Relaxed structures from a DFT study of the reaction O-Zr(NMe2)3* + O3 → O-Zr(NMe2)2(NMeCH2-OOOH)* (oxidant's insertion; following O-H* + Zr(NMe2)4 → O-Zr(NMe2)3* + HNMe2; the grafted Zr is bonded to two O of the surface) on hydroxylated monoclinic ZrO2(-111), with 4.5 bridging OH per nm²

They can include metastable forms and reference structures, such as a clean host or a free molecule. Learned potentials proposed many of the starting structures, and made any amorphous part.

A slab (C6H29N3O81Zr37), relaxed in r2SCAN+rVV10 with the first 45 atoms held:
156
Lattice="11.9703 0 0 -4.9808 11.1149 0 0 0 30" pbc="T T F"
H 0.136 2.003 6.001
H 6.455 5.707 6.001
H 0.808 9.414 6
H 7.439 2.71 6.131
H 1.79 6.416 6.131
H -3.862 10.115 6.135
O -0.314 2.757 6.399
O 6.005 6.461 6.4
O 0.357 10.167 6.4
O 7.946 3.331 6.665
O 2.297 7.037 6.664
O -3.355 10.739 6.665
O 10.665 0.424 7.316
O 5.014 4.129 7.315
O -0.636 7.834 7.316
O 4.15 0.677 7.63
O 8.146 0.699 7.563
Zr 9.684 2.355 7.648
O -1.501 4.382 7.631
O 2.496 4.404 7.561
Zr 4.033 6.059 7.648
O -3.154 8.109 7.562
O 4.819 8.087 7.63
Zr -1.617 9.764 7.648
Zr 3.741 2.632 8.046
Zr -1.91 6.337 8.046
Zr 4.411 10.042 8.046
Zr 6.226 0.108 8.101
Zr 0.575 3.813 8.1
Zr 6.894 7.518 8.101
O 1.75 2.014 8.175
O 8.07 5.719 8.178
O 2.42 9.424 8.178
Zr 0.501 0.4 8.405
Zr 6.821 4.106 8.405
Zr 1.17 7.811 8.405
O 5.89 2.14 8.743
O 0.24 5.845 8.743
O 6.559 9.55 8.743
O -0.659 2.231 9.026
O 5.661 5.936 9.027
O 0.01 9.641 9.027
O 8.57 3.07 9.241
O 2.919 6.775 9.241
O -2.731 10.48 9.24
O 3.784 3.011 9.977
O -1.867 6.693 10.002
O 4.477 10.417 9.992
O 6.685 0.186 10.303
O 1.01 3.907 10.316
O 7.367 7.587 10.339
O 0.242 0.308 10.545
O 6.567 4.019 10.541
O 0.916 7.729 10.544
Zr 5.547 2.025 10.834
Zr -0.116 5.751 10.864
Zr 6.255 9.43 10.86
O 4.245 0.469 11.043
O 4.929 7.879 11.033
O -1.41 4.159 11.091
Zr -0.275 2.331 11.152
Zr 6.044 6.035 11.166
Zr 2.975 7.269 11.249
Zr 0.395 9.744 11.155
Zr 8.614 3.527 11.285
Zr -2.687 10.945 11.267
O 9.744 1.719 11.421
O 4.077 5.449 11.385
O -1.562 9.133 11.39
Zr 8.436 0.147 11.572
Zr 2.763 3.885 11.561
Zr -2.86 7.568 11.637
O 1.776 1.878 11.862
O 8.098 5.527 11.937
O 2.482 9.291 11.877
O 7.282 1.974 12.081
O 1.642 5.715 12.11
O -3.992 9.399 12.138
O 4.545 2.981 12.394
O -1.093 6.607 12.481
O 5.259 10.326 12.455
O -0.232 2.748 13.21
O 6.055 6.459 13.193
O 0.475 10.178 13.152
O 3.313 7.364 13.391
O -2.352 11.099 13.403
O 8.917 3.526 13.532
O 8.174 0.071 13.694
O 2.413 3.758 13.66
O -3.231 7.43 13.71
Zr 1.534 1.757 14.006
Zr 2.165 9.187 14.015
Zr 7.791 5.453 14.057
Zr 7.616 1.992 14.328
Zr 4.54 3.277 14.341
Zr 2.127 5.811 14.306
O 5.668 1.443 14.441
O 0.932 7.595 14.363
Zr 5.306 10.612 14.41
O 0.295 0.148 14.469
O 6.574 3.835 14.516
Zr -1.091 7.005 14.474
Zr -3.505 9.452 14.469
O -1.435 8.988 14.597
Zr -0.677 10.987 14.726
Zr -1.222 3.645 14.765
O 4.146 5.234 14.775
Zr 4.955 7.24 14.785
O 6.434 8.866 14.759
O 0.192 5.191 14.857
O -2.351 5.396 15.035
O 9.876 1.585 15.099
O 3.292 1.835 15.147
O 3.968 9.17 15.095
O 1.105 10.127 15.728
O 0.494 2.601 15.758
O 6.663 6.305 15.758
O 3.006 6.84 16.049
O -2.39 10.632 16.067
H 1.613 10.86 16.115
H 1.049 3.262 16.185
H 7.263 6.95 16.186
H 2.243 0.348 16.405
O 7.578 1.534 16.414
H 2.518 7.59 16.409
O -3.504 8.192 16.392
O -1.399 7.42 16.79
H 8.008 4.129 16.987
Zr 9.344 1.55 17.091
N 10.057 3.564 17.236
O -2.425 8.093 17.258
H -4.561 10.196 17.325
H 0.136 0.828 17.374
H 9.092 5.452 17.395
N 5.382 10.763 17.398
H 5.5 8.672 17.468
C 8.885 4.397 17.582
H 3.859 9.338 17.616
H -0.391 4.969 17.716
C 6.772 10.978 17.756
C 4.902 9.494 17.887
H 0.026 3.272 18.039
C -0.783 4.003 18.059
H 8.627 4.273 18.644
H 6.916 10.938 18.846
H 7.123 0.329 18.857
H 5.014 9.434 18.981
H -1.099 4.135 19.103
N 9.005 1.15 19.267
C 7.849 0.39 19.669
H 10.857 1.814 19.979
H 3.146 10.485 19.975
C 9.993 1.234 20.304
H 7.364 0.86 20.536
H 10.337 0.232 20.61
H 9.576 1.709 21.203

A slab (C6H29N3O81Zr37), relaxed in r2SCAN+rVV10 with the first 45 atoms held:
156
Lattice="11.9703 0 0 -4.9808 11.1149 0 0 0 30" pbc="T T F"
H 0.136 2.003 6.001
H 6.455 5.707 6.001
H 0.808 9.414 6
H 7.439 2.71 6.131
H 1.79 6.416 6.131
H -3.862 10.115 6.135
O -0.314 2.757 6.399
O 6.005 6.461 6.4
O 0.357 10.167 6.4
O 7.946 3.331 6.665
O 2.297 7.037 6.664
O -3.355 10.739 6.665
O 10.665 0.424 7.316
O 5.014 4.129 7.315
O -0.636 7.834 7.316
O 4.15 0.677 7.63
O 8.146 0.699 7.563
Zr 9.684 2.355 7.648
O -1.501 4.382 7.631
O 2.496 4.404 7.561
Zr 4.033 6.059 7.648
O -3.154 8.109 7.562
O 4.819 8.087 7.63
Zr -1.617 9.764 7.648
Zr 3.741 2.632 8.046
Zr -1.91 6.337 8.046
Zr 4.411 10.042 8.046
Zr 6.226 0.108 8.101
Zr 0.575 3.813 8.1
Zr 6.894 7.518 8.101
O 1.75 2.014 8.175
O 8.07 5.719 8.178
O 2.42 9.424 8.178
Zr 0.501 0.4 8.405
Zr 6.821 4.106 8.405
Zr 1.17 7.811 8.405
O 5.89 2.14 8.743
O 0.24 5.845 8.743
O 6.559 9.55 8.743
O -0.659 2.231 9.026
O 5.661 5.936 9.027
O 0.01 9.641 9.027
O 8.57 3.07 9.241
O 2.919 6.775 9.241
O -2.731 10.48 9.24
O 3.788 3.017 9.974
O -1.865 6.696 10
O 4.475 10.42 9.997
O 6.688 0.183 10.303
O 1.011 3.908 10.313
O 7.366 7.592 10.339
O 0.24 0.307 10.544
O 6.565 4.018 10.541
O 0.918 7.731 10.545
Zr 5.553 2.023 10.834
Zr -0.115 5.75 10.862
Zr 6.248 9.435 10.865
O 4.244 0.468 11.031
O 4.927 7.88 11.028
Zr -0.276 2.332 11.149
O -1.41 4.159 11.086
Zr 6.045 6.036 11.166
Zr 2.975 7.269 11.248
Zr 0.397 9.747 11.153
Zr 8.612 3.524 11.287
Zr -2.686 10.948 11.262
O 9.747 1.717 11.425
O 4.081 5.447 11.394
O -1.56 9.136 11.391
Zr 8.436 0.15 11.587
Zr 2.764 3.883 11.556
Zr -2.859 7.569 11.63
O 1.775 1.879 11.853
O 8.1 5.527 11.929
O 2.483 9.291 11.881
O 7.286 1.972 12.077
O 1.643 5.715 12.108
O -3.992 9.401 12.142
O 4.533 2.955 12.393
O -1.091 6.605 12.475
O 5.253 10.321 12.473
O 0.499 10.214 13.145
O -0.229 2.755 13.204
O 6.063 6.483 13.189
O 3.305 7.368 13.392
O -2.351 11.104 13.394
O 8.931 3.534 13.536
O 8.169 0.077 13.723
O 2.414 3.759 13.655
O -3.235 7.427 13.7
Zr 1.534 1.758 13.997
Zr 7.801 5.456 14.049
Zr 2.17 9.191 14.014
Zr 4.542 3.275 14.335
Zr 2.134 5.808 14.3
Zr 7.624 2.011 14.361
O 6.561 3.85 14.432
O 0.938 7.59 14.385
Zr 5.304 10.617 14.437
O 0.296 0.146 14.455
O 5.682 1.436 14.484
Zr -1.096 7.004 14.466
Zr -3.504 9.452 14.451
O -1.438 8.99 14.552
Zr -0.68 11.004 14.708
Zr -1.208 3.652 14.76
O 0.197 5.189 14.845
O 4.152 5.232 14.757
Zr 4.966 7.239 14.782
O 6.447 8.87 14.798
O -2.347 5.403 15.046
O 9.888 1.585 15.108
O 3.285 1.834 15.142
O 3.969 9.155 15.089
O 0.502 2.594 15.746
O 6.669 6.289 15.758
O 0.986 10.009 15.754
O 3.039 6.823 16.057
O -2.394 10.613 16.055
H 1.063 3.242 16.184
H 7.267 6.907 16.218
H 0.612 9.25 16.222
H 2.235 0.323 16.404
O 7.618 1.853 16.439
H 2.587 7.586 16.431
O -3.377 8.112 16.385
O -1.228 7.487 16.773
Zr 9.363 1.633 17.102
H 8.149 4.309 17.098
O -2.31 8.103 17.24
H 0.112 0.782 17.344
N 10.158 3.603 17.284
H 7.335 10.143 17.312
N 5.322 10.77 17.363
H 9.336 5.552 17.486
H 5.369 8.675 17.472
H 3.755 9.403 17.603
C 9.056 4.513 17.668
H -0.178 4.892 17.722
C 6.715 10.946 17.733
C 4.801 9.527 17.874
H 0.118 3.17 18.05
C -0.635 3.959 18.079
H 7.078 0.395 18.712
H 8.823 4.397 18.736
H 6.851 10.912 18.824
H 4.909 9.481 18.97
H -0.918 4.119 19.127
N 8.954 1.153 19.248
C 7.752 0.427 19.569
H 2.996 10.513 19.889
H 10.791 1.736 20.06
C 9.903 1.159 20.321
H 7.229 0.912 20.406
H 10.216 0.135 20.586
H 9.462 1.594 21.229

A slab (C6H29N3O81Zr37, net moment 2 μB), relaxed in r2SCAN+rVV10 with the first 45 atoms held:
156
Lattice="11.9703 0 0 -4.9808 11.1149 0 0 0 30" pbc="T T F"
H 0.136 2.003 6.001
H 6.455 5.707 6.001
H 0.808 9.414 6
H 7.439 2.71 6.131
H 1.79 6.416 6.131
H -3.862 10.115 6.135
O -0.314 2.757 6.399
O 6.005 6.461 6.4
O 0.357 10.167 6.4
O 7.946 3.331 6.665
O 2.297 7.037 6.664
O -3.355 10.739 6.665
O 10.665 0.424 7.316
O 5.014 4.129 7.315
O -0.636 7.834 7.316
O 4.15 0.677 7.63
O 8.146 0.699 7.563
Zr 9.684 2.355 7.648
O -1.501 4.382 7.631
O 2.496 4.404 7.561
Zr 4.033 6.059 7.648
O -3.154 8.109 7.562
O 4.819 8.087 7.63
Zr -1.617 9.764 7.648
Zr 3.741 2.632 8.046
Zr -1.91 6.337 8.046
Zr 4.411 10.042 8.046
Zr 6.226 0.108 8.101
Zr 0.575 3.813 8.1
Zr 6.894 7.518 8.101
O 1.75 2.014 8.175
O 8.07 5.719 8.178
O 2.42 9.424 8.178
Zr 0.501 0.4 8.405
Zr 6.821 4.106 8.405
Zr 1.17 7.811 8.405
O 5.89 2.14 8.743
O 0.24 5.845 8.743
O 6.559 9.55 8.743
O -0.659 2.231 9.026
O 5.661 5.936 9.027
O 0.01 9.641 9.027
O 8.57 3.07 9.241
O 2.919 6.775 9.241
O -2.731 10.48 9.24
O 3.784 3.012 9.985
O -1.859 6.687 9.994
O 4.47 10.422 9.991
O 6.676 0.189 10.318
O 1.025 3.898 10.314
O 7.361 7.589 10.321
O 0.238 0.309 10.542
O 6.573 4.023 10.542
O 0.914 7.725 10.545
Zr -0.071 5.728 10.847
Zr 6.227 9.43 10.848
Zr 5.529 2.048 10.861
O 4.919 7.879 11.029
O 4.247 0.462 11.054
O -1.402 4.166 11.081
Zr -0.268 2.334 11.153
Zr 6.044 6.033 11.16
Zr 0.389 9.743 11.16
Zr -2.685 10.957 11.247
Zr 8.623 3.527 11.278
Zr 2.962 7.255 11.275
O 9.744 1.719 11.429
O 4.094 5.455 11.389
O -1.577 9.127 11.383
Zr 8.421 0.154 11.574
Zr 2.79 3.891 11.607
Zr -2.872 7.555 11.587
O 1.782 1.87 11.863
O 8.128 5.525 11.923
O 2.454 9.298 11.89
O 7.284 1.99 12.089
O 1.652 5.701 12.116
O -4.007 9.395 12.114
O 4.551 2.973 12.437
O -1.068 6.642 12.437
O 5.231 10.3 12.457
O -0.244 2.77 13.187
O 6.141 6.532 13.163
O 0.412 10.095 13.195
O 3.286 7.391 13.41
O -2.332 11.033 13.378
O 8.925 3.564 13.56
O 8.144 0.082 13.689
O 2.434 3.735 13.687
O -3.213 7.448 13.686
Zr 1.524 1.763 13.995
Zr 7.813 5.453 14.047
Zr 2.164 9.18 14.031
O 0.264 0.165 14.308
Zr 7.578 2.006 14.333
Zr -3.524 9.476 14.3
Zr -1.04 6.971 14.371
Zr 5.29 10.666 14.399
O 5.645 1.424 14.471
Zr 4.506 3.27 14.457
O 6.57 3.851 14.505
Zr 2.186 5.772 14.492
O 0.983 7.566 14.53
O 4.236 5.301 14.586
O 0.155 5.171 14.739
Zr 4.993 7.291 14.733
Zr -1.211 3.652 14.761
O -1.474 8.903 14.798
Zr -0.715 10.935 14.767
O 6.505 8.921 14.863
O 9.85 1.577 15.099
O 3.254 1.706 15.122
O -2.334 5.479 15.082
O 3.999 9.207 15.069
O 0.451 2.561 15.724
O 6.714 6.337 15.754
O 1.102 10.141 15.76
O -2.628 10.518 16.037
H 1.086 3.194 16.135
O 3.288 6.92 16.085
H 1.593 10.904 16.113
H 7.226 7.015 16.207
H 1.954 0.221 16.353
O 7.556 1.577 16.423
O 2.176 4.469 16.358
H 2.864 7.701 16.452
O 4.289 3.731 16.784
H 8.011 4.187 17.019
Zr 9.32 1.59 17.094
N 10.057 3.593 17.233
O 3.243 4.358 17.252
H 9.117 5.489 17.432
H 7.275 10.126 17.354
H 0.097 0.76 17.5
H 5.209 8.696 17.511
N 5.283 10.796 17.467
C 8.901 4.431 17.606
H -0.357 4.969 17.698
H 3.645 9.51 17.669
C 6.678 10.912 17.834
C 4.698 9.568 17.94
H 0.044 3.279 17.985
C -0.764 4.008 18.04
H 8.655 4.297 18.669
H 7.031 0.571 18.909
H 6.823 10.816 18.92
H 4.797 9.489 19.035
H -1.059 4.129 19.091
N 8.96 1.282 19.293
C 7.761 0.608 19.719
H 10.855 1.846 19.979
H 2.995 10.698 20.057
C 9.955 1.337 20.324
H 7.311 1.134 20.572
H 10.234 0.325 20.664
H 9.573 1.868 21.207

A slab (C6H29N3O78Zr37), relaxed in r2SCAN+rVV10 with the first 45 atoms held:
153
Lattice="11.9703 0 0 -4.9808 11.1149 0 0 0 30" pbc="T T F"
H 0.136 2.003 6.001
H 6.455 5.707 6.001
H 0.808 9.414 6
H 7.439 2.71 6.131
H 1.79 6.416 6.131
H -3.862 10.115 6.135
O -0.314 2.757 6.399
O 6.005 6.461 6.4
O 0.357 10.167 6.4
O 7.946 3.331 6.665
O 2.297 7.037 6.664
O -3.355 10.739 6.665
O 10.665 0.424 7.316
O 5.014 4.129 7.315
O -0.636 7.834 7.316
O 4.15 0.677 7.63
O 8.146 0.699 7.563
Zr 9.684 2.355 7.648
O -1.501 4.382 7.631
O 2.496 4.404 7.561
Zr 4.033 6.059 7.648
O -3.154 8.109 7.562
O 4.819 8.087 7.63
Zr -1.617 9.764 7.648
Zr 3.741 2.632 8.046
Zr -1.91 6.337 8.046
Zr 4.411 10.042 8.046
Zr 6.226 0.108 8.101
Zr 0.575 3.813 8.1
Zr 6.894 7.518 8.101
O 1.75 2.014 8.175
O 8.07 5.719 8.178
O 2.42 9.424 8.178
Zr 0.501 0.4 8.405
Zr 6.821 4.106 8.405
Zr 1.17 7.811 8.405
O 5.89 2.14 8.743
O 0.24 5.845 8.743
O 6.559 9.55 8.743
O -0.659 2.231 9.026
O 5.661 5.936 9.027
O 0.01 9.641 9.027
O 8.57 3.07 9.241
O 2.919 6.775 9.241
O -2.731 10.48 9.24
O 3.792 3.009 9.977
O -1.864 6.694 9.993
O 4.47 10.427 9.997
O 6.69 0.183 10.317
O 1.02 3.902 10.306
O 7.355 7.595 10.339
O 0.243 0.316 10.546
O 6.57 4.02 10.542
O 0.914 7.728 10.544
Zr 5.567 2.024 10.84
Zr -0.094 5.734 10.839
Zr 6.212 9.457 10.886
O 4.251 0.468 11.037
O 4.919 7.874 11.026
O -1.406 4.166 11.074
Zr -0.272 2.336 11.168
Zr 6.04 6.036 11.163
Zr 0.395 9.748 11.16
Zr -2.679 10.96 11.245
Zr 8.618 3.528 11.286
Zr 2.97 7.265 11.253
O 9.753 1.728 11.438
O 4.082 5.446 11.385
O -1.573 9.13 11.387
Zr 8.46 0.146 11.612
Zr 2.776 3.878 11.56
Zr -2.879 7.566 11.592
O 1.791 1.878 11.855
O 8.103 5.536 11.924
O 2.465 9.293 11.893
O 7.299 1.979 12.089
O 1.639 5.699 12.103
O -3.995 9.412 12.126
O 4.557 2.974 12.397
O -1.094 6.614 12.437
O 5.236 10.306 12.491
O -0.214 2.789 13.206
O 6.076 6.476 13.197
O 0.417 10.134 13.176
O 3.313 7.331 13.378
O -2.322 11.074 13.383
O 8.924 3.588 13.544
O 8.158 0.07 13.733
O 2.44 3.751 13.664
O -3.233 7.447 13.685
Zr 1.534 1.766 13.994
Zr 7.812 5.455 14.048
Zr 2.168 9.183 14.013
O 0.259 0.182 14.333
Zr 2.144 5.794 14.311
O 0.945 7.588 14.348
Zr -3.546 9.49 14.31
O 5.661 1.417 14.447
Zr 7.633 2.005 14.373
Zr 4.55 3.246 14.35
Zr -1.057 6.982 14.368
O 6.576 3.847 14.507
Zr 5.274 10.669 14.553
Zr -1.235 3.644 14.807
O 4.172 5.225 14.775
Zr 4.959 7.232 14.777
O -1.483 8.909 14.771
Zr -0.699 10.953 14.759
O 0.201 5.206 14.851
O 6.511 8.887 14.853
O 3.982 9.112 15.028
O 9.828 1.659 15.099
O -2.33 5.474 15.07
O 3.288 1.788 15.152
O 0.524 2.597 15.723
O 1.1 10.111 15.737
O 6.702 6.316 15.774
O 3.019 6.825 16.044
O -2.579 10.549 16.017
H 1.598 10.854 16.124
H 1.076 3.206 16.222
H 7.199 7.007 16.226
H 1.997 0.225 16.39
O 7.532 1.566 16.405
H 2.551 7.578 16.422
H 8.138 4.256 16.956
N 5.277 10.742 16.967
H 0.043 0.801 17.051
Zr 9.26 1.56 17.226
N 10.157 3.579 17.161
H 7.3 10.191 17.321
H 3.64 9.498 17.441
H 9.268 5.491 17.489
H 5.209 8.684 17.485
C 6.606 11.018 17.517
C 9.022 4.428 17.576
C 4.689 9.631 17.707
H -0.201 4.816 17.804
H 0.052 3.076 18.04
C -0.696 3.87 18.066
H 11.552 0.044 18.608
H 8.748 4.218 18.62
H 4.758 9.8 18.789
H 6.923 1.106 18.949
H -1.049 3.959 19.1
N 8.981 1.417 19.289
C 7.638 1.145 19.776
H 10.922 1.705 20.049
H 7.588 0.184 20.311
C 9.909 1.486 20.394
H 7.297 1.923 20.475
H 9.946 0.541 20.959
H 9.627 2.273 21.112

A slab (C6H29N3O81Zr37), relaxed in r2SCAN+rVV10 with the first 45 atoms held:
156
Lattice="11.9703 0 0 -4.9808 11.1149 0 0 0 30" pbc="T T F"
H 0.136 2.003 6.001
H 6.455 5.707 6.001
H 0.808 9.414 6
H 7.439 2.71 6.131
H 1.79 6.416 6.131
H -3.862 10.115 6.135
O -0.314 2.757 6.399
O 6.005 6.461 6.4
O 0.357 10.167 6.4
O 7.946 3.331 6.665
O 2.297 7.037 6.664
O -3.355 10.739 6.665
O 10.665 0.424 7.316
O 5.014 4.129 7.315
O -0.636 7.834 7.316
O 4.15 0.677 7.63
O 8.146 0.699 7.563
Zr 9.684 2.355 7.648
O -1.501 4.382 7.631
O 2.496 4.404 7.561
Zr 4.033 6.059 7.648
O -3.154 8.109 7.562
O 4.819 8.087 7.63
Zr -1.617 9.764 7.648
Zr 3.741 2.632 8.046
Zr -1.91 6.337 8.046
Zr 4.411 10.042 8.046
Zr 6.226 0.108 8.101
Zr 0.575 3.813 8.1
Zr 6.894 7.518 8.101
O 1.75 2.014 8.175
O 8.07 5.719 8.178
O 2.42 9.424 8.178
Zr 0.501 0.4 8.405
Zr 6.821 4.106 8.405
Zr 1.17 7.811 8.405
O 5.89 2.14 8.743
O 0.24 5.845 8.743
O 6.559 9.55 8.743
O -0.659 2.231 9.026
O 5.661 5.936 9.027
O 0.01 9.641 9.027
O 8.57 3.07 9.241
O 2.919 6.775 9.241
O -2.731 10.48 9.24
O 3.787 2.996 9.98
O -1.867 6.689 9.997
O 4.466 10.416 9.991
O 6.681 0.185 10.309
O 1.018 3.897 10.312
O 7.358 7.593 10.343
O 0.247 0.312 10.543
O 6.57 4.019 10.541
O 0.913 7.724 10.542
Zr 5.562 2.024 10.84
Zr -0.099 5.734 10.844
Zr 6.22 9.451 10.878
O 4.25 0.466 11.064
O -1.4 4.164 11.096
O 4.927 7.876 11.056
Zr -0.272 2.33 11.17
Zr 6.042 6.028 11.167
Zr 2.97 7.261 11.25
Zr 0.397 9.741 11.152
Zr 8.616 3.528 11.288
Zr -2.68 10.95 11.256
O 9.745 1.735 11.413
O 4.074 5.441 11.369
O -1.572 9.127 11.385
Zr 8.448 0.157 11.594
Zr 2.772 3.874 11.568
Zr -2.88 7.563 11.605
O 1.792 1.862 11.873
O 8.112 5.534 11.931
O 2.47 9.29 11.881
O 7.295 1.982 12.089
O 1.637 5.7 12.104
O -3.992 9.411 12.14
O 4.564 2.984 12.399
O -1.092 6.621 12.447
O 5.247 10.373 12.448
O -0.224 2.734 13.218
O 6.053 6.381 13.197
O 0.425 10.122 13.165
O 3.304 7.334 13.377
O -2.365 11.046 13.428
O 8.92 3.569 13.55
O 8.152 0.06 13.709
O 2.423 3.745 13.662
O -3.243 7.44 13.696
Zr 1.524 1.753 14.018
Zr 2.16 9.171 14.008
Zr 7.801 5.446 14.062
Zr 2.135 5.788 14.314
Zr 7.653 1.99 14.39
Zr 4.56 3.258 14.351
Zr -1.074 6.981 14.384
O 0.934 7.58 14.36
Zr -3.568 9.465 14.358
O 0.286 0.137 14.481
O 5.681 1.42 14.456
O 6.402 8.835 14.526
Zr 5.261 10.627 14.48
O 6.592 3.828 14.564
Zr -0.662 10.973 14.735
Zr -1.241 3.638 14.805
O 0.194 5.188 14.842
O 4.157 5.215 14.77
Zr 4.953 7.238 14.757
O -1.497 8.92 14.757
O 9.845 1.62 15.074
O 3.297 1.806 15.133
O -2.33 5.461 15.061
O 3.952 9.128 15.055
O 1.104 10.107 15.728
O 0.505 2.582 15.752
O 6.697 6.363 15.759
O 3.021 6.823 16.04
H 1.61 10.837 16.13
H 1.049 3.208 16.239
O -2.305 10.625 16.164
H 7.189 6.979 16.316
O 7.6 1.492 16.427
H 2.561 7.58 16.419
H 2.382 0.324 16.586
H 8.084 4.218 16.877
H -2.225 9.189 16.91
O 7.295 9.233 16.941
H 0.376 0.209 17.04
N 5.408 10.634 16.989
N 10.104 3.56 17.115
Zr 9.356 1.495 17.191
O -2.6 8.309 17.226
C 6.753 10.508 17.434
C 8.946 4.38 17.527
H 9.185 5.448 17.494
H 4.767 8.652 17.478
H 3.498 9.862 17.493
C 4.551 9.695 17.734
H -0.279 4.788 17.834
H -0.021 3.045 18.036
O -3.692 8.762 17.97
C -0.776 3.834 18.061
H 6.842 10.445 18.527
H 8.647 4.123 18.553
H 4.688 9.82 18.814
H 7.118 1.552 19.149
H -1.164 3.891 19.084
N 9.214 1.404 19.268
H 11.248 1.262 19.784
C 7.906 1.434 19.898
C 10.259 1.252 20.252
H 7.702 0.507 20.456
H 7.818 2.268 20.611
H 10.166 0.306 20.81
H 10.243 2.062 20.998

A slab (C6H29N3O81Zr37), relaxed in r2SCAN+rVV10 with the first 45 atoms held:
156
Lattice="11.9703 0 0 -4.9808 11.1149 0 0 0 30" pbc="T T F"
H 0.136 2.003 6.001
H 6.455 5.707 6.001
H 0.808 9.414 6
H 7.439 2.71 6.131
H 1.79 6.416 6.131
H -3.862 10.115 6.135
O -0.314 2.757 6.399
O 6.005 6.461 6.4
O 0.357 10.167 6.4
O 7.946 3.331 6.665
O 2.297 7.037 6.664
O -3.355 10.739 6.665
O 10.665 0.424 7.316
O 5.014 4.129 7.315
O -0.636 7.834 7.316
O 4.15 0.677 7.63
O 8.146 0.699 7.563
Zr 9.684 2.355 7.648
O -1.501 4.382 7.631
O 2.496 4.404 7.561
Zr 4.033 6.059 7.648
O -3.154 8.109 7.562
O 4.819 8.087 7.63
Zr -1.617 9.764 7.648
Zr 3.741 2.632 8.046
Zr -1.91 6.337 8.046
Zr 4.411 10.042 8.046
Zr 6.226 0.108 8.101
Zr 0.575 3.813 8.1
Zr 6.894 7.518 8.101
O 1.75 2.014 8.175
O 8.07 5.719 8.178
O 2.42 9.424 8.178
Zr 0.501 0.4 8.405
Zr 6.821 4.106 8.405
Zr 1.17 7.811 8.405
O 5.89 2.14 8.743
O 0.24 5.845 8.743
O 6.559 9.55 8.743
O -0.659 2.231 9.026
O 5.661 5.936 9.027
O 0.01 9.641 9.027
O 8.57 3.07 9.241
O 2.919 6.775 9.241
O -2.731 10.48 9.24
O 3.795 3.011 9.976
O -1.863 6.695 9.992
O 4.47 10.43 9.995
O 6.688 0.182 10.315
O 1.02 3.904 10.305
O 7.355 7.595 10.337
O 0.242 0.314 10.547
O 6.571 4.021 10.543
O 0.914 7.729 10.543
Zr 5.568 2.026 10.84
Zr -0.095 5.733 10.841
Zr 6.212 9.456 10.881
O 4.252 0.468 11.037
O 4.918 7.875 11.023
O -1.408 4.166 11.069
Zr -0.272 2.338 11.168
Zr 6.041 6.037 11.163
Zr 0.394 9.748 11.16
Zr -2.678 10.96 11.245
Zr 8.617 3.528 11.289
Zr 2.969 7.266 11.254
O 9.755 1.727 11.442
O 4.084 5.447 11.385
O -1.573 9.13 11.39
Zr 8.453 0.15 11.607
Zr 2.778 3.882 11.558
Zr -2.878 7.563 11.588
O 1.796 1.878 11.846
O 8.105 5.537 11.925
O 2.462 9.295 11.893
O 7.3 1.98 12.086
O 1.639 5.7 12.101
O -3.993 9.408 12.123
O 4.559 2.972 12.398
O -1.093 6.619 12.44
O 5.22 10.297 12.485
O -0.203 2.812 13.199
O 6.08 6.485 13.196
O 0.412 10.132 13.181
O 3.308 7.329 13.376
O -2.308 11.071 13.39
O 8.932 3.589 13.549
O 8.156 0.073 13.732
O 2.446 3.756 13.658
O -3.229 7.456 13.682
Zr 1.537 1.776 13.978
Zr 2.168 9.179 14.014
Zr 7.815 5.456 14.051
O 0.257 0.179 14.233
Zr 2.141 5.793 14.316
O 0.94 7.592 14.348
Zr -3.548 9.493 14.294
Zr 7.651 2.008 14.392
Zr 4.557 3.25 14.351
Zr -1.061 6.99 14.374
O 5.67 1.42 14.467
O 6.582 3.85 14.5
Zr 5.258 10.679 14.526
Zr -1.227 3.645 14.812
O 0.199 5.211 14.847
O 4.175 5.227 14.772
Zr 4.958 7.232 14.775
O -1.504 8.916 14.823
Zr -0.686 10.961 14.762
O 6.518 8.907 14.862
O 3.985 9.109 15.015
O 9.848 1.651 15.089
O 3.288 1.794 15.143
O -2.329 5.479 15.068
O 0.506 2.549 15.708
O 1.107 10.109 15.74
O 6.701 6.321 15.77
O 3.024 6.83 16.038
O -2.58 10.621 16.068
H 1.61 10.843 16.136
H 7.2 6.992 16.248
H 2.07 0.383 16.31
H 1.054 3.025 16.338
O 7.581 1.597 16.411
H 2.563 7.581 16.429
H 0.117 0.261 16.459
H 8.15 4.26 16.989
N 5.212 10.705 16.971
N 10.181 3.609 17.177
C 6.599 10.826 17.249
Zr 9.296 1.594 17.274
H 7.079 9.855 17.419
H 9.281 5.522 17.461
H 5.004 8.658 17.49
C 9.044 4.461 17.587
H 3.516 9.606 17.56
H -0.172 4.879 17.739
C 4.587 9.639 17.76
H -2.764 10.574 17.99
H 0.09 3.148 18.062
C -0.655 3.943 18.051
O 11.731 0.524 18.447
O 1.167 0.927 18.504
H 8.79 4.283 18.64
H 6.737 1.004 18.786
H 4.737 9.792 18.833
O -3.04 10.915 18.873
H -0.993 4.078 19.085
N 8.732 1.462 19.259
C 7.378 1.124 19.662
H 10.596 1.899 20.14
H 7.353 0.189 20.24
H 6.941 1.908 20.297
C 9.571 1.66 20.425
H 9.607 0.758 21.054
H 9.188 2.477 21.054
